Relaxed crystal structures

Zn2Fe3RhO8 (R-3m), relaxed in r2SCAN+U:
{"group": "R-3m", "cell": {"a": 5.986, "c": 14.63}, "sites": [["Zn", "6c", 0, 0, 0.1271], ["Rh", "3b", 0, 0, 0.5], ["Fe", "9e", 0.5, 0, 0], ["O", "6c", 0, 0, 0.2605], ["O", "18h", 0.1783, 0.8217, 0.0793]]}

Mg2Fe3RhO8 (R-3m), relaxed in r2SCAN+U:
{"group": "R-3m", "cell": {"a": 5.993, "c": 14.697}, "sites": [["Mg", "6c", 0, 0, 0.127], ["Rh", "3b", 0, 0, 0.5], ["Fe", "9e", 0.5, 0, 0], ["O", "6c", 0, 0, 0.2604], ["O", "18h", 0.1784, 0.8216, 0.0792]]}

Cd2Fe3RhO8 (R-3m), relaxed in r2SCAN+U:
{"group": "R-3m", "cell": {"a": 6.162, "c": 15.255}, "sites": [["Cd", "6c", 0, 0, 0.1277], ["Rh", "3b", 0, 0, 0.5], ["Fe", "9e", 0.5, 0, 0], ["O", "6c", 0, 0, 0.2676], ["O", "18h", 0.1888, 0.8112, 0.0764]]}

MgFe3Ge2O8 (R-3m), relaxed in r2SCAN+U:
{"group": "R-3m", "cell": {"a": 5.897, "c": 14.715}, "sites": [["Ge", "6c", 0, 0, 0.1251], ["Mg", "3b", 0, 0, 0.5], ["Fe", "9e", 0.5, 0, 0], ["O", "6c", 0, 0, 0.2461], ["O", "18h", 0.1645, 0.8355, 0.0857]]}

Zn2MnFe3O8 (C2/m), relaxed in r2SCAN+U:
{"group": "C2/m", "cell": {"a": 10.474, "b": 5.918, "c": 5.909, "beta": 124.66}, "sites": [["Zn", "4i", 0.3763, 0, 0.6297], ["Mn", "2a", 0, 0, 0], ["Fe", "2c", 0, 0, 0.5], ["Fe", "4e", 0.25, 0.25, 0], ["O", "4i", 0.2357, 0, 0.7511], ["O", "4i", 0.2532, 0, 0.2296], ["O", "8j", 0.0108, 0.2256, 0.7707]]}

Ni2Fe3RhO8 (C2/m), relaxed in r2SCAN+U:
{"group": "C2/m", "cell": {"a": 10.343, "b": 5.91, "c": 5.918, "beta": 125.65}, "sites": [["Fe", "4i", 0.3687, 0, 0.6253], ["Rh", "2a", 0, 0, 0], ["Fe", "2c", 0, 0, 0.5], ["Ni", "4e", 0.25, 0.25, 0], ["O", "4i", 0.2386, 0, 0.7487], ["O", "4i", 0.2422, 0, 0.2316], ["O", "8j", 0.0034, 0.2378, 0.7519]]}

Zn2Fe3RhO8 (P4332), relaxed in r2SCAN+U:
{"group": "P4_332", "cell": {"a": 8.458}, "sites": [["Zn", "8c", 0.9991, 0.9991, 0.9991], ["Rh", "4b", 0.625, 0.625, 0.625], ["Fe", "12d", 0.125, 0.3741, 0.8759], ["O", "8c", 0.3856, 0.3856, 0.3856], ["O", "24e", 0.1154, 0.1173, 0.385]]}

Zn2Fe3RhO8 (Cm), relaxed in r2SCAN+U:
{"group": "Cm", "cell": {"a": 10.313, "b": 5.97, "c": 5.992, "beta": 125.34}, "sites": [["Zn", "2a", 0.375, 0, 0.625], ["Fe", "2a", 0.6257, 0, 0.3569], ["Rh", "2a", -0.0007, 0, -0.0092], ["Zn", "2a", 0.0012, 0, 0.4934], ["Fe", "4b", 0.2484, 0.2473, -0.0118], ["O", "2a", 0.2454, 0, 0.7632], ["O", "2a", 0.2413, 0, 0.2167], ["O", "4b", 0.0108, 0.2335, 0.7576], ["O", "2a", 0.7507, 0, 0.2203], ["O", "2a", 0.7517, 0, 0.7535], ["O", "4b", 0.9907, 0.2429, 0.229]]}
